Relaxed structures from a DFT study of these cases:
- an O vacancy near the interface of amorphous Al2O3 on bixbyite In2O3(001)
- an O vacancy with added N near the interface of amorphous Al2O3 on bixbyite In2O3(001)

They can include metastable forms and reference structures, such as a clean host or a free molecule. Learned potentials proposed many of the starting structures, and made any amorphous part.

A periodic cell (Al44In48NO137, charge +2, net moment 1 μB), relaxed in r2SCAN:
230
Lattice="10.1571 0 0 0 10.1571 0 0 0 26.5713" pbc="T T T"
O 6.464 4.011 0.106
O 1.934 4.526 0.268
O 3.839 9.407 0.34
In 2.607 7.737 0.943
In 7.841 2.667 1.104
In 0.047 4.929 1.084
In 7.57 7.722 1.137
In 0.164 9.801 1.068
In 5.247 0.53 1.247
In 2.672 2.768 1.23
In 5.285 5.421 1.203
O 9.274 1.219 2.087
O 1.146 6.418 2.136
O 6.278 9.067 2.121
O 4.167 4.015 2.209
O 3.956 6.771 2.3
O 1.674 9.144 2.399
O 3.626 1.314 2.538
O 8.7 4.112 2.469
O 6.737 6.308 2.493
O 9.033 8.634 2.458
O 6.466 1.718 2.609
O 1.331 3.615 2.663
In 7.788 0.107 3.315
In 2.619 5.228 3.299
In 0.443 7.746 3.647
In 5.475 7.738 3.647
In 4.888 2.665 3.744
In 9.938 2.657 3.672
In 2.626 0.14 3.978
In 7.752 5.211 4.038
O 3.971 8.714 4.739
O 1.316 1.694 4.822
O 6.409 3.665 4.825
O 9.068 6.796 4.795
O 6.754 9.18 4.845
O 8.705 1.256 4.866
O 3.626 4.132 4.889
O 1.7 6.344 4.871
O 9.173 4.022 5.249
O 6.288 6.429 5.217
O 1.216 9.101 5.2
O 4.07 1.329 5.268
In 0.123 0.49 6.208
In 2.658 2.701 6.202
In 7.746 2.69 6.218
In 5.19 4.893 6.217
In 0.126 5.577 6.203
In 2.644 7.772 6.193
In 7.723 7.773 6.191
In 5.204 9.966 6.187
O 6.306 1.361 7.199
O 1.241 4.048 7.194
O 4.081 6.443 7.18
O 9.152 9.119 7.172
O 3.62 9.204 7.527
O 1.688 1.285 7.57
O 9.084 1.729 7.641
O 6.774 4.129 7.566
O 8.705 6.361 7.553
O 1.313 6.817 7.637
O 6.392 8.751 7.62
O 3.998 3.665 7.661
In 7.726 0.171 8.388
In 2.665 5.25 8.398
In 0.472 2.711 8.733
In 4.844 7.798 8.721
In 9.924 7.787 8.73
In 5.558 2.73 8.765
In 2.673 0.182 9.07
In 7.753 5.249 9.085
O 4.01 1.758 9.918
O 9.105 3.667 9.883
O 3.621 6.39 9.941
O 6.403 6.848 9.853
O 1.306 8.769 9.864
O 8.698 9.233 9.936
O 6.789 1.302 9.973
O 1.696 4.154 9.967
O 1.248 1.383 10.339
O 6.36 4.087 10.345
O 9.175 6.444 10.339
O 4.073 9.169 10.303
In 2.648 7.817 11.24
In 0.119 10.013 11.248
In 5.189 0.545 11.283
In 2.66 2.731 11.291
In 7.772 2.726 11.284
In 0.136 4.889 11.28
In 5.24 5.677 11.277
In 7.722 7.804 11.262
O 4.122 4.107 12.139
O 6.279 9.172 12.234
O 9.219 1.406 12.398
O 1.205 6.44 12.366
O 9.13 8.763 12.616
O 1.681 9.219 12.638
O 6.428 1.789 12.719
O 1.336 3.659 12.742
O 8.74 4.119 12.657
O 6.77 6.458 12.688
O 3.981 6.955 12.661
O 3.643 1.369 12.79
In 7.778 0.129 13.352
In 2.718 5.293 13.394
In 4.918 2.833 13.73
In 0.458 7.795 13.816
In 5.411 7.964 13.904
In 10.013 2.752 13.967
In 8.017 5.444 14.066
In 2.549 0.163 14.158
O 3.678 4.069 14.782
O 8.917 7.1 14.894
O 6.989 9.094 14.875
O 4.214 9.497 15.036
O 8.804 0.992 15.243
O 1.222 1.486 15.172
O 6.137 5.433 15.214
O 2.185 6.359 15.248
O 6.448 2.763 15.38
O 9.318 4.227 15.352
N 5.057 6.31 15.363
O 1.177 8.951 15.474
Al 8.024 8.208 15.951
Al 0.093 0.163 16.15
Al 7.352 1.455 16.144
Al 3.282 5.052 16.253
Al 6.149 4.147 16.429
O 1.675 3.992 16.456
Al 4.511 0.047 16.615
Al 0.121 4.823 16.728
Al 1.72 7.284 16.707
Al 1.917 2.227 16.843
O 3.548 1.488 16.863
O 6.18 0.421 17.001
O 9.163 9.084 16.981
O 4.617 4.04 17.199
O 0.139 6.548 17.198
O 6.992 7.545 17.227
O 7.497 4.782 17.422
O 0.689 1.074 17.577
O 7.755 2.057 17.743
O 2.962 6.183 17.686
O 4.347 8.967 17.939
O 1.495 8.437 18.102
Al 7.502 6.276 18.34
O 9.847 4.087 18.378
Al 9.872 8.12 18.385
Al 4.072 2.942 18.484
Al 8.174 3.528 18.533
Al 5.86 8.182 18.503
O 2.311 2.871 18.605
Al 6.665 0.884 18.726
Al 2.904 8.905 19.006
Al 0.788 0.726 19.33
O 6.001 6.534 19.275
O 5.064 1.677 19.357
Al 3.32 5.91 19.443
O 8.79 6.942 19.402
O 6.787 9.37 19.393
Al 1.052 3.706 19.478
O 9.761 9.513 19.629
O 2.515 0.306 19.721
O 4.215 4.313 19.705
O 6.981 3.846 19.757
O 3.383 7.617 20.047
O 7.722 1.321 20.165
O 0.257 2.234 20.198
O 1.766 5.211 20.223
Al 5.935 5.215 20.611
Al 8.245 9.777 20.671
Al 3.996 0.958 20.827
Al 6.565 2.483 20.987
Al 8.538 6.744 21.244
O 4.354 5.932 21.385
Al 9.305 2.183 21.645
O 3.147 2.398 21.579
Al 3.848 4.109 21.561
O 7.281 5.661 21.676
O 7.833 8.337 21.734
O 5.589 1.159 21.769
O 5.559 3.791 21.826
O 3.771 9.526 21.774
Al 1.599 5.887 21.942
Al 3.938 7.65 21.894
O 9.211 0.449 22.037
O 9.971 5.989 22.004
O 7.829 2.904 22.165
O 0.189 3.326 22.558
O 2.325 7.332 22.646
O 2.523 4.521 22.699
Al 1.86 2.739 22.889
O 1.5 0.903 22.955
Al 6.907 4.115 23.154
Al 2.96 10.087 23.202
O 5.146 7.703 23.331
Al 6.871 8.236 23.305
Al 9.837 4.84 23.439
Al 0.025 10.156 23.429
Al 5.716 1.108 23.518
O 0.088 8.476 23.918
O 6.885 9.952 23.986
O 6.086 5.361 24.104
O 4.093 0.87 24.156
O 6.15 2.662 24.192
O 8.356 4.583 24.237
O 0.882 5.762 24.405
O 7.91 7.324 24.389
Al 1.725 7.649 24.47
O 2.467 9.28 24.632
O 1.69 3.061 24.652
O 9.489 0.994 24.784
Al 4.792 6.341 24.775
Al 2.337 4.818 25.157
O 4.107 4.519 25.3
Al 7.408 5.768 25.269
O 3.089 6.72 25.291
Al 7.905 0.308 25.374
Al 9.4 7.73 25.378
Al 0.457 2.19 25.596
Al 5.247 3.203 25.606
Al 3.19 0.412 25.757
O 5.964 6.712 26.221
O 0.859 7.973 26.27
O 8.596 9.104 26.298
O 4.188 1.956 26.45
O 1.564 1.097 26.542
O 6.917 1.138 26.508
O 8.748 6.307 26.516
O 9.581 3.187 26.555

A periodic cell (Al44In48NO137, charge +1), relaxed in r2SCAN:
230
Lattice="10.1571 0 0 0 10.1571 0 0 0 26.5713" pbc="T T T"
O 6.46 4.014 0.109
O 1.937 4.522 0.267
O 3.842 9.416 0.338
In 2.61 7.745 0.943
In 7.842 2.672 1.104
In 0.05 4.931 1.086
In 7.569 7.727 1.135
In 0.166 9.807 1.065
In 5.249 0.54 1.245
In 2.674 2.769 1.231
In 5.287 5.425 1.209
O 9.275 1.224 2.082
O 1.147 6.423 2.135
O 6.276 9.072 2.117
O 4.164 4.021 2.211
O 3.956 6.776 2.3
O 1.674 9.149 2.397
O 3.624 1.317 2.536
O 8.697 4.118 2.467
O 6.737 6.315 2.494
O 9.033 8.639 2.455
O 6.463 1.723 2.608
O 1.327 3.62 2.66
In 7.786 0.11 3.315
In 2.616 5.232 3.305
In 0.439 7.749 3.649
In 9.934 2.663 3.676
In 5.473 7.746 3.651
In 4.881 2.668 3.75
In 2.62 0.146 3.982
In 7.745 5.216 4.043
O 3.962 8.715 4.739
O 1.31 1.699 4.82
O 6.401 3.674 4.818
O 9.059 6.802 4.79
O 6.747 9.181 4.838
O 8.699 1.263 4.856
O 3.619 4.134 4.891
O 1.691 6.349 4.871
O 9.165 4.028 5.247
O 6.276 6.433 5.218
O 1.208 9.105 5.197
O 4.055 1.331 5.265
In 0.114 0.493 6.21
In 2.647 2.706 6.215
In 7.732 2.696 6.219
In 5.178 4.898 6.23
In 0.114 5.584 6.214
In 2.632 7.775 6.204
In 7.713 7.775 6.199
In 5.192 9.969 6.191
O 6.292 1.368 7.171
O 1.231 4.054 7.193
O 4.062 6.443 7.191
O 9.146 9.118 7.168
O 8.692 6.362 7.548
O 3.602 9.211 7.529
O 1.673 1.288 7.569
O 9.076 1.73 7.621
O 6.757 4.132 7.559
O 1.3 6.823 7.641
O 6.374 8.756 7.609
O 3.982 3.672 7.667
In 7.717 0.174 8.383
In 2.645 5.254 8.427
In 0.446 2.718 8.738
In 4.827 7.805 8.729
In 5.537 2.725 8.774
In 9.913 7.789 8.752
In 2.644 0.179 9.084
In 7.733 5.25 9.091
O 6.388 6.854 9.827
O 6.777 1.306 9.923
O 3.974 1.748 9.912
O 9.069 3.665 9.859
O 1.296 8.769 9.89
O 8.687 9.233 9.931
O 1.653 4.155 9.969
O 3.598 6.412 9.963
O 1.206 1.377 10.332
O 6.324 4.09 10.334
O 9.162 6.444 10.327
O 4.054 9.162 10.306
In 5.185 0.521 11.27
In 2.607 2.716 11.301
In 7.752 2.736 11.296
In 0.093 4.881 11.313
In 5.225 5.693 11.276
In 2.647 7.83 11.292
In 7.709 7.803 11.273
In 0.089 10.015 11.277
O 4.026 4.154 12.07
O 6.267 9.136 12.252
O 9.188 1.401 12.414
O 1.189 6.458 12.354
O 6.363 1.734 12.583
O 8.733 4.136 12.627
O 6.764 6.423 12.628
O 9.096 8.776 12.623
O 3.984 6.97 12.748
O 1.656 9.218 12.671
O 3.636 1.406 12.791
O 1.302 3.631 12.769
In 7.717 0.167 13.381
In 2.658 5.305 13.394
In 4.923 2.964 13.61
In 0.377 7.771 13.818
In 9.932 2.726 14.006
In 5.52 7.826 13.964
In 2.63 0.132 14.144
In 7.824 5.314 14.14
N 6.541 3.614 14.829
O 3.717 4.229 14.783
O 7.41 2.467 14.907
O 8.877 7.028 14.879
O 6.999 9.09 14.912
O 4.252 9.44 15.089
O 1.348 1.418 15.221
O 9.019 0.731 15.265
O 9.43 4.275 15.326
O 5.967 6.214 15.307
O 2.152 6.284 15.288
O 1.264 8.827 15.505
Al 8.04 8.156 15.957
Al 0.234 0.035 16.187
Al 7.626 1.319 16.188
Al 5.991 4.729 16.223
Al 3.106 4.954 16.285
O 1.648 3.913 16.503
Al 4.597 0.071 16.619
Al 0.131 4.842 16.722
Al 1.723 7.317 16.68
O 3.662 1.54 16.919
Al 1.968 2.158 16.863
O 6.257 0.497 16.999
O 9.227 9.008 17.008
O 4.616 4.151 17.153
O 0.174 6.547 17.241
O 7.054 7.657 17.344
O 7.441 4.906 17.361
O 0.776 1 17.61
O 2.973 6.195 17.656
O 7.885 2.044 17.76
O 4.407 9.023 17.98
O 1.535 8.436 18.13
Al 4.139 2.979 18.419
Al 8.117 3.617 18.411
O 9.823 4.107 18.366
Al 7.52 6.33 18.38
Al 9.912 8.086 18.419
O 2.368 2.879 18.617
Al 5.902 8.238 18.573
Al 6.734 0.944 18.736
Al 2.948 8.913 19.013
O 6.026 6.588 19.332
Al 0.825 0.702 19.363
O 5.141 1.748 19.372
Al 1.052 3.697 19.433
Al 3.312 5.914 19.401
O 8.823 6.935 19.453
O 6.81 9.443 19.451
O 2.565 0.309 19.741
O 6.996 3.888 19.721
O 4.242 4.354 19.688
O 9.792 9.498 19.667
O 3.41 7.605 20.045
O 7.787 1.362 20.198
O 0.307 2.225 20.195
O 1.764 5.221 20.185
Al 5.935 5.233 20.61
Al 8.265 9.785 20.69
Al 4.028 0.976 20.821
Al 6.568 2.511 20.959
Al 8.545 6.741 21.271
O 4.366 5.933 21.431
Al 3.851 4.121 21.547
Al 9.275 2.186 21.584
O 3.17 2.402 21.586
O 7.282 5.659 21.702
O 5.614 1.167 21.764
O 5.562 3.798 21.809
O 7.841 8.338 21.752
O 3.804 9.524 21.778
Al 1.605 5.896 21.899
Al 3.949 7.647 21.899
O 9.984 5.987 22.015
O 9.219 0.46 22.051
O 7.825 2.929 22.154
O 0.173 3.309 22.542
O 2.324 7.335 22.637
O 2.498 4.524 22.664
Al 1.849 2.74 22.861
O 1.518 0.902 22.954
Al 6.919 4.143 23.133
Al 2.982 10.091 23.196
Al 6.875 8.246 23.313
Al 0.039 0.012 23.431
Al 9.86 4.825 23.439
O 5.151 7.709 23.35
Al 5.733 1.124 23.51
O 0.095 8.485 23.92
O 6.894 9.962 23.989
O 6.093 5.362 24.115
O 4.112 0.872 24.157
O 6.16 2.675 24.188
O 8.369 4.596 24.234
O 0.881 5.771 24.427
O 7.914 7.332 24.397
Al 1.731 7.652 24.459
O 1.681 3.076 24.633
O 2.481 9.281 24.624
O 9.5 0.996 24.794
Al 4.797 6.348 24.773
Al 2.333 4.825 25.158
O 4.102 4.523 25.282
Al 7.419 5.772 25.267
O 3.093 6.728 25.294
Al 7.914 0.314 25.375
Al 9.409 7.733 25.379
Al 0.463 2.2 25.591
Al 5.25 3.215 25.594
Al 3.199 0.418 25.749
O 5.967 6.715 26.226
O 0.863 7.99 26.274
O 8.599 9.107 26.298
O 4.194 1.966 26.446
O 1.573 1.108 26.534
O 6.924 1.141 26.509
O 8.753 6.312 26.52
O 9.584 3.192 26.554

A periodic cell (Al44In48NO137, charge +1), relaxed in r2SCAN:
230
Lattice="10.1571 0 0 0 10.1571 0 0 0 26.5713" pbc="T T T"
O 6.464 4.022 0.102
O 1.942 4.517 0.271
O 3.848 9.419 0.336
In 2.62 7.745 0.936
In 7.846 2.677 1.1
In 0.055 4.935 1.083
In 7.572 7.731 1.135
In 0.173 9.804 1.06
In 5.256 0.543 1.24
In 2.68 2.767 1.232
In 5.294 5.429 1.213
O 9.284 1.225 2.077
O 1.157 6.423 2.132
O 6.281 9.076 2.117
O 4.172 4.021 2.208
O 3.963 6.78 2.304
O 1.684 9.151 2.395
O 3.635 1.318 2.534
O 8.705 4.119 2.465
O 6.745 6.317 2.496
O 9.041 8.64 2.455
O 6.473 1.727 2.606
O 1.337 3.621 2.663
In 7.796 0.113 3.31
In 2.625 5.235 3.301
In 0.451 7.753 3.645
In 4.894 2.672 3.746
In 9.944 2.663 3.671
In 5.483 7.749 3.651
In 2.632 0.147 3.978
In 7.76 5.22 4.04
O 3.975 8.721 4.739
O 1.324 1.701 4.816
O 6.415 3.678 4.813
O 9.074 6.805 4.788
O 6.762 9.185 4.836
O 8.713 1.264 4.853
O 3.633 4.139 4.887
O 1.706 6.354 4.869
O 9.181 4.032 5.243
O 6.292 6.438 5.217
O 1.222 9.107 5.195
O 4.07 1.335 5.261
In 0.13 0.498 6.205
In 2.663 2.71 6.207
In 7.75 2.699 6.213
In 5.194 4.902 6.223
In 0.131 5.588 6.209
In 2.648 7.78 6.201
In 7.73 7.781 6.194
In 5.208 9.974 6.186
O 6.311 1.372 7.165
O 1.25 4.059 7.185
O 4.081 6.449 7.187
O 9.164 9.123 7.167
O 6.778 4.14 7.549
O 8.712 6.37 7.543
O 3.621 9.214 7.526
O 1.694 1.291 7.564
O 9.095 1.734 7.616
O 1.318 6.828 7.64
O 6.393 8.761 7.606
O 4.002 3.676 7.661
In 7.738 0.176 8.378
In 2.668 5.261 8.419
In 0.469 2.721 8.727
In 4.848 7.811 8.726
In 9.932 7.796 8.749
In 5.562 2.731 8.763
In 2.665 0.184 9.078
In 7.75 5.264 9.081
O 9.094 3.678 9.842
O 6.412 6.869 9.83
O 6.802 1.312 9.911
O 4.001 1.753 9.902
O 1.317 8.777 9.885
O 8.707 9.238 9.935
O 1.678 4.157 9.955
O 3.622 6.418 9.96
O 1.228 1.382 10.329
O 6.35 4.101 10.319
O 9.18 6.453 10.323
O 4.08 9.173 10.303
In 5.213 0.535 11.264
In 2.64 2.719 11.282
In 7.785 2.75 11.275
In 0.12 4.89 11.29
In 5.253 5.696 11.273
In 2.672 7.841 11.283
In 7.734 7.806 11.284
In 0.111 10.018 11.278
O 4.047 4.162 12.058
O 1.209 6.465 12.33
O 6.286 9.151 12.262
O 9.221 1.41 12.418
O 6.397 1.779 12.556
O 8.785 4.125 12.623
O 6.792 6.411 12.632
O 9.109 8.793 12.636
O 1.343 3.643 12.74
O 4.009 6.982 12.745
O 1.675 9.213 12.668
O 3.654 1.389 12.788
In 7.723 0.201 13.378
In 2.685 5.325 13.367
In 4.91 2.954 13.62
In 0.385 7.756 13.81
In 10.046 2.722 13.984
In 5.55 7.838 13.957
In 7.844 5.251 14.144
In 2.652 0.108 14.151
O 3.633 4.185 14.774
N 6.468 3.674 14.852
O 8.876 6.99 14.858
O 7.038 9.118 14.919
O 4.256 9.408 15.117
O 1.349 1.411 15.202
O 6.549 2.205 15.153
O 8.959 0.914 15.268
O 6.001 6.235 15.298
O 2.102 6.292 15.259
O 9.367 4.157 15.357
O 1.222 8.85 15.491
Al 8.033 8.113 15.945
Al 0.183 0.087 16.151
Al 7.5 1.25 16.219
Al 5.947 4.765 16.24
Al 3.045 4.94 16.265
O 1.596 3.9 16.503
Al 4.58 0.041 16.657
Al 0.069 4.811 16.728
Al 1.667 7.316 16.664
O 3.65 1.52 16.932
Al 1.959 2.151 16.869
O 9.2 9.038 16.96
O 6.255 0.31 17.115
O 4.566 4.168 17.149
O 0.113 6.536 17.214
O 7.405 4.91 17.374
O 7.069 7.649 17.36
O 0.749 1.006 17.596
O 2.908 6.187 17.627
O 7.79 2.034 17.759
O 4.357 8.977 18.013
O 1.488 8.421 18.126
Al 4.121 2.989 18.428
Al 8.062 3.6 18.407
O 9.774 4.086 18.371
Al 7.503 6.321 18.409
Al 9.864 8.105 18.401
O 2.347 2.881 18.613
Al 5.904 8.259 18.566
Al 6.705 0.915 18.782
Al 2.899 8.877 19.037
O 6.006 6.602 19.343
Al 0.796 0.696 19.351
O 5.111 1.748 19.381
Al 1.015 3.682 19.43
Al 3.238 5.895 19.36
O 8.814 6.938 19.463
O 6.779 9.425 19.526
O 9.75 9.506 19.648
O 2.528 0.291 19.743
O 6.961 3.892 19.727
O 4.207 4.375 19.696
O 3.321 7.552 20.068
O 7.774 1.363 20.211
O 0.287 2.213 20.194
O 1.716 5.21 20.17
Al 5.914 5.251 20.626
Al 8.245 9.778 20.713
Al 4.008 0.971 20.82
Al 6.55 2.516 20.97
Al 8.54 6.739 21.284
O 4.381 5.932 21.487
Al 9.258 2.18 21.587
O 3.159 2.403 21.584
Al 3.84 4.129 21.559
O 7.277 5.653 21.706
O 5.598 1.165 21.767
O 5.548 3.796 21.815
O 7.845 8.33 21.779
O 3.79 9.51 21.769
Al 1.593 5.905 21.882
Al 3.936 7.633 21.914
O 9.978 5.988 22.028
O 9.213 0.455 22.058
O 7.813 2.929 22.158
O 0.159 3.3 22.544
O 2.469 4.527 22.65
O 2.312 7.328 22.655
Al 1.836 2.737 22.855
O 1.515 0.896 22.953
Al 6.916 4.15 23.133
Al 2.978 10.082 23.195
Al 6.869 8.244 23.33
Al 0.037 0.009 23.436
Al 9.863 4.82 23.448
O 5.141 7.719 23.372
Al 5.729 1.125 23.511
O 0.09 8.483 23.927
O 6.891 9.964 23.994
O 6.092 5.365 24.122
O 4.107 0.866 24.154
O 6.157 2.676 24.188
O 8.367 4.595 24.237
O 0.871 5.77 24.449
O 7.908 7.33 24.412
Al 1.725 7.649 24.468
O 1.676 3.078 24.628
O 2.476 9.28 24.628
O 9.501 0.995 24.797
Al 4.794 6.353 24.776
Al 2.327 4.824 25.162
O 4.095 4.525 25.268
Al 7.416 5.764 25.277
O 3.09 6.733 25.312
Al 7.915 0.315 25.376
Al 9.406 7.73 25.383
Al 0.465 2.201 25.591
Al 5.247 3.224 25.589
Al 3.201 0.418 25.747
O 5.964 6.717 26.233
O 0.859 7.995 26.283
O 8.597 9.108 26.3
O 4.197 1.97 26.442
O 1.578 1.111 26.534
O 6.929 1.145 26.511
O 8.754 6.309 26.528
O 9.587 3.196 26.552

A periodic cell (Al44In48NO137, net moment 1 μB), relaxed in r2SCAN:
230
Lattice="10.1571 0 0 0 10.1571 0 0 0 26.5713" pbc="T T T"
O 6.569 4.01 0.13
O 1.959 4.529 0.194
O 3.871 9.415 0.326
In 2.651 7.718 0.912
In 0.093 4.941 1.019
In 7.881 2.667 1.144
In 7.588 7.711 1.133
In 0.206 9.79 1.068
In 2.713 2.799 1.175
In 5.293 5.388 1.168
In 5.266 0.533 1.25
O 9.31 1.208 2.099
O 1.182 6.408 2.124
O 6.303 9.068 2.126
O 4.199 4.003 2.224
O 3.986 6.759 2.293
O 1.716 9.125 2.405
O 3.647 1.32 2.526
O 8.762 4.124 2.477
O 6.753 6.291 2.493
O 9.062 8.622 2.46
O 6.495 1.707 2.63
O 1.379 3.607 2.641
In 7.822 0.094 3.317
In 2.648 5.221 3.29
In 0.478 7.734 3.637
In 5.501 7.721 3.636
In 4.907 2.657 3.748
In 9.985 2.663 3.662
In 2.655 0.136 3.965
In 7.783 5.208 4.03
O 4.001 8.702 4.737
O 1.348 1.694 4.822
O 6.437 3.664 4.817
O 9.1 6.791 4.793
O 6.785 9.165 4.84
O 8.743 1.254 4.859
O 3.649 4.128 4.898
O 1.729 6.335 4.87
O 6.314 6.423 5.221
O 1.246 9.097 5.199
O 4.088 1.317 5.265
O 9.207 4.018 5.25
In 0.154 0.488 6.205
In 2.684 2.696 6.211
In 7.778 2.685 6.209
In 5.217 4.887 6.221
In 0.154 5.573 6.211
In 2.669 7.766 6.198
In 7.751 7.763 6.191
In 5.229 9.951 6.181
O 6.337 1.352 7.152
O 1.269 4.043 7.208
O 4.098 6.429 7.19
O 9.186 9.11 7.165
O 8.732 6.356 7.548
O 3.641 9.197 7.528
O 1.716 1.278 7.574
O 9.121 1.726 7.632
O 6.802 4.122 7.555
O 1.339 6.811 7.643
O 6.413 8.741 7.61
O 4.024 3.657 7.666
In 7.763 0.155 8.373
In 2.685 5.24 8.426
In 4.867 7.784 8.728
In 0.501 2.698 8.755
In 5.584 2.705 8.752
In 9.951 7.784 8.75
In 2.681 0.169 9.086
In 7.764 5.255 9.086
O 6.42 6.837 9.833
O 6.818 1.293 9.89
O 4.025 1.742 9.919
O 9.128 3.678 9.868
O 1.331 8.768 9.878
O 8.73 9.218 9.936
O 1.718 4.132 9.991
O 3.637 6.38 9.968
O 6.37 4.067 10.32
O 9.193 6.44 10.325
O 4.095 9.148 10.29
O 1.259 1.368 10.355
In 5.237 0.507 11.245
In 2.679 2.696 11.333
In 7.824 2.716 11.26
In 0.143 4.896 11.302
In 5.256 5.63 11.277
In 2.678 7.84 11.284
In 7.747 7.803 11.286
In 0.125 9.992 11.313
O 4.121 4.079 12.211
O 6.305 9.143 12.223
O 1.228 6.457 12.31
O 9.208 1.39 12.366
O 6.449 1.757 12.525
O 6.795 6.384 12.599
O 8.803 4.142 12.685
O 4.019 6.921 12.693
O 9.109 8.766 12.673
O 1.693 9.2 12.668
O 3.63 1.335 12.816
O 1.389 3.678 12.788
In 2.709 5.34 13.38
In 7.689 0.179 13.471
In 4.981 2.716 13.698
In 0.404 7.721 13.832
In 10.036 2.714 13.928
In 5.512 7.84 13.892
In 7.786 5.292 14.158
In 2.557 0.107 14.272
N 6.521 3.632 14.904
O 3.792 4.469 14.918
O 8.921 6.879 14.915
O 7.021 8.947 14.857
O 4.249 9.261 14.949
O 1.125 1.444 15.107
O 8.759 1.097 15.177
O 6.056 1.381 15.18
O 1.965 6.359 15.21
O 6.042 6.224 15.252
O 1.103 8.939 15.448
O 9.072 3.771 15.538
Al 7.576 2.342 15.777
Al 5.361 4.724 15.79
Al 8.015 8.057 15.94
Al 4.859 0.383 16.03
Al 10.145 0.194 16.112
O 3.43 1.4 16.261
O 1.4 3.944 16.448
Al 2.8 5.02 16.353
Al 1.601 7.379 16.679
Al 1.893 2.18 16.769
Al 9.855 4.773 16.926
O 9.122 9.068 16.914
O 4.495 4.169 17.188
O 0.099 6.534 17.28
O 7.023 7.638 17.324
O 0.636 1.104 17.549
O 7.415 2.163 17.547
O 7.962 4.948 17.453
O 5.661 10.053 17.484
O 2.93 6.302 17.584
O 1.387 8.591 18.014
Al 7.461 6.316 18.369
Al 9.792 8.144 18.372
Al 5.873 8.49 18.416
O 2.415 2.84 18.518
Al 8.067 3.504 18.538
Al 4.139 3.246 18.608
O 9.848 3.896 18.57
Al 6.571 0.929 18.656
O 4.194 8.232 18.878
O 5.916 6.462 19.176
Al 0.745 0.698 19.29
Al 3.828 6.427 19.27
Al 2.588 8.753 19.269
O 5.015 1.846 19.377
O 8.722 7.032 19.451
O 6.83 9.473 19.53
Al 1.138 3.551 19.571
O 9.713 9.539 19.64
O 6.839 3.947 19.686
O 4.169 4.596 19.734
O 2.455 0.275 19.757
O 7.721 1.509 20.009
O 2.218 7.258 20.106
O 0.343 2.115 20.295
Al 5.883 5.303 20.599
O 1.835 4.718 20.71
Al 8.198 9.889 20.66
Al 3.949 1.006 20.764
Al 6.482 2.588 20.907
O 4.415 6.396 21.182
Al 8.481 6.852 21.241
Al 1.548 6.34 21.438
O 3.094 2.42 21.53
Al 3.618 4.215 21.518
O 5.568 1.215 21.728
Al 9.32 2.286 21.664
O 7.247 5.729 21.682
O 5.433 3.941 21.79
O 7.815 8.428 21.794
O 3.74 9.494 21.769
O 9.991 6.194 21.939
O 9.109 0.553 22.062
O 7.79 3.016 22.062
Al 4.007 7.737 22.218
O 0.223 3.402 22.601
O 2.361 7.303 22.744
O 1.459 0.932 22.949
Al 1.906 2.797 22.943
Al 6.905 4.245 23.069
O 2.851 4.434 23.124
Al 2.918 10.147 23.183
Al 10.134 0.047 23.407
Al 9.943 4.996 23.358
Al 6.911 8.318 23.361
Al 5.709 1.187 23.479
O 5.198 7.766 23.539
O 0.104 8.536 23.927
O 6.871 10.028 24.007
O 4.081 0.919 24.111
O 8.414 4.703 24.115
O 6.163 2.73 24.157
O 6.096 5.394 24.151
O 7.939 7.381 24.416
O 0.886 5.838 24.484
Al 1.745 7.633 24.477
O 2.511 9.284 24.61
O 1.705 2.987 24.714
O 9.474 1.011 24.799
Al 4.85 6.378 24.907
Al 2.431 4.773 25.03
Al 7.484 5.792 25.242
O 3.141 6.769 25.347
Al 7.904 0.335 25.396
Al 9.441 7.764 25.384
Al 0.456 2.172 25.618
Al 5.339 3.223 25.632
O 4.225 4.605 25.595
Al 3.215 0.418 25.738
O 6.056 6.749 26.28
O 0.878 8.034 26.295
O 8.601 9.126 26.313
O 4.235 1.956 26.43
O 6.922 1.171 26.526
O 8.801 6.322 26.51
O 1.58 1.077 26.561
O 9.585 3.179 26.566
